Relaxed surfaces of BaPt3Sb2 (P-3m1)

Miller indices refer to the conventional cell with roughly a = 4.5 Å, c = 7.5 Å. A slab's termination, or an adsorbate's site, needn't be the most stable one. Unless it was free, the lattice is the bulk crystal's, which may come from another functional.

A (0001) slab with Pt3Sb2 beyond the crystal's formula (1 Ba, 6 Pt and 4 Sb atoms), relaxed in r2SCAN:
11
Lattice="4.5508 0 0 -2.2754 3.9411 0 0 0 26.636" pbc="T T F"
Sb 0 2.627 7.844
Pt 2.275 1.314 8.342
Pt 0 0 9.487
Pt 0 2.627 10.682
Sb 2.275 1.314 10.994
Ba 0 0 13.318
Sb 0 2.627 15.642
Pt 2.275 1.314 15.954
Pt 0 0 17.149
Pt 0 2.627 18.294
Sb 2.275 1.314 18.792

A (0001) slab with Pt4Sb4 beyond the crystal's formula (2 Ba, 10 Pt and 8 Sb atoms), relaxed in r2SCAN:
20
Lattice="4.5508 0 0 0 7.8822 0 0 0 26.636" pbc="T T F"
Sb 0 2.696 7.895
Sb 2.275 6.617 7.897
Pt 2.275 1.349 8.369
Pt 0 5.316 8.385
Pt 0 0.024 9.482
Pt 0 2.61 10.627
Pt 2.275 6.596 10.663
Sb 2.275 1.356 10.99
Sb 0 5.216 10.974
Ba 0 7.842 13.279
Ba 2.275 3.981 13.357
Sb 0 2.586 15.646
Sb 2.275 6.607 15.662
Pt 2.275 1.331 16.009
Pt 0 5.227 15.973
Pt 2.275 3.917 17.154
Pt 0 2.592 18.267
Pt 2.275 6.507 18.251
Sb 2.275 1.245 18.741
Sb 0 5.206 18.739

A (0001) slab (4 Ba, 12 Pt and 8 Sb atoms), relaxed in r2SCAN:
24
Lattice="4.5508 0 0 0 7.8822 0 0 0 31.2706" pbc="T T F"
Ba 0 0.138 8.191
Sb 2.275 6.298 9.834
Sb 0 2.724 10.321
Pt 2.275 1.073 10.479
Pt 0 5.38 10.701
Pt 2.275 3.807 11.641
Pt 0 0.063 11.854
Pt 2.275 6.512 12.918
Pt 0 2.66 13.01
Sb 2.275 1.288 13.226
Sb 0 5.272 13.418
Ba 0 0 15.635
Ba 2.275 3.941 15.635
Sb 0 2.61 17.853
Sb 2.275 6.594 18.045
Pt 0 5.222 18.26
Pt 2.275 1.37 18.352
Pt 0 7.819 19.417
Pt 2.275 4.075 19.629
Pt 0 2.502 20.569
Pt 2.275 6.809 20.791
Sb 0 5.158 20.95
Sb 2.275 1.584 21.437
Ba 0 7.744 23.08

A (0001) slab (4 Ba, 12 Pt and 8 Sb atoms), relaxed in r2SCAN:
24
Lattice="4.5508 0 0 0 7.8822 0 0 0 31.2706" pbc="T T F"
Pt 0 0.058 8.587
Sb 2.275 1.416 8.666
Pt 0 2.709 9.221
Sb 0 5.324 9.216
Pt 2.275 6.63 9.554
Ba 2.275 3.871 11.546
Ba 0 0.025 11.692
Sb 0 2.632 14.098
Sb 2.275 6.549 14.119
Pt 2.275 1.308 14.403
Pt 0 5.253 14.418
Pt 0 0 15.635
Pt 2.275 3.941 15.635
Pt 0 2.629 16.853
Pt 2.275 6.575 16.868
Sb 2.275 1.333 17.152
Sb 0 5.25 17.172
Ba 0 7.857 19.578
Ba 2.275 4.011 19.724
Pt 2.275 1.253 21.716
Pt 0 5.174 22.05
Sb 0 2.558 22.055
Sb 2.275 6.466 22.605
Pt 0 7.824 22.684

A (0001) slab with BaPt3 beyond the crystal's formula (4 Ba, 12 Pt and 6 Sb atoms), relaxed in r2SCAN:
22
Lattice="4.5508 0 0 0 7.8822 0 0 0 31.2706" pbc="T T F"
Sb 2.275 5.209 9.198
Ba 0 2.057 9.772
Pt 0 5.584 10.574
Pt 2.275 7.341 10.726
Pt 2.275 3.895 11.527
Pt 0 7.862 12.186
Sb 2.275 1.427 12.712
Pt 0 2.701 13.035
Sb 0 5.268 13.211
Pt 2.275 6.61 13.458
Ba 0 0 15.635
Ba 2.275 3.941 15.635
Pt 2.275 1.273 17.813
Sb 0 2.614 18.06
Pt 0 5.181 18.235
Sb 2.275 6.455 18.558
Pt 0 0.02 19.085
Pt 2.275 3.987 19.743
Pt 2.275 0.541 20.544
Pt 0 2.298 20.697
Ba 0 5.825 21.499
Sb 2.275 2.673 22.073
